Relaxed crystal structures

BTe (C2/m), relaxed in HSE06+D3:
{"group": "C2/m", "cell": {"a": 15.327, "b": 3.529, "c": 9.221, "beta": 108.48}, "sites": [["B", "4i", 0.0516, 0, 0.069], ["B", "4i", 0.2805, 0, 0.695], ["B", "4i", 0.3608, 0, 0.6063], ["Te", "4i", 0.0426, 0, 0.3115], ["Te", "4i", 0.3164, 0, 0.3499], ["Te", "4i", 0.3589, 0, 0.9473]]}

BTe (C2/m), relaxed in r2SCAN:
{"group": "C2/m", "cell": {"a": 16.679, "b": 3.578, "c": 9.794, "beta": 112.99}, "sites": [["B", "4i", 0.0502, 0, 0.0697], ["B", "4i", 0.2848, 0, 0.6907], ["B", "4i", 0.3574, 0, 0.61], ["Te", "4i", 0.0489, 0, 0.3054], ["Te", "4i", 0.3083, 0, 0.3578], ["Te", "4i", 0.3653, 0, 0.9403]]}

BSe (P63mc), relaxed in HSE06+D3:
{"group": "P6_3mc", "cell": {"a": 3.223, "c": 13.751}, "sites": [["B", "2b", "1/3", "2/3", 0.1892], ["B", "2b", "1/3", "2/3", 0.3111], ["Se", "2a", 0, 0, 0.377], ["Se", "2b", "1/3", "2/3", 0.6234]]}
